Relaxed crystal structures

LaCu2AlS4 (P3121), relaxed in r2SCAN+rVV10:
{"group": "P3_121", "cell": {"a": 6.059, "c": 14.977}, "sites": [["La", "3b", 0.453, 0, "5/6"], ["Al", "3a", 0.293, 0, "1/3"], ["Cu", "6c", 0.9299, 0.3498, 0.4134], ["S", "6c", 0.2349, 0.3362, 0.334], ["S", "6c", 0.5369, 0.0259, 0.4485]]}
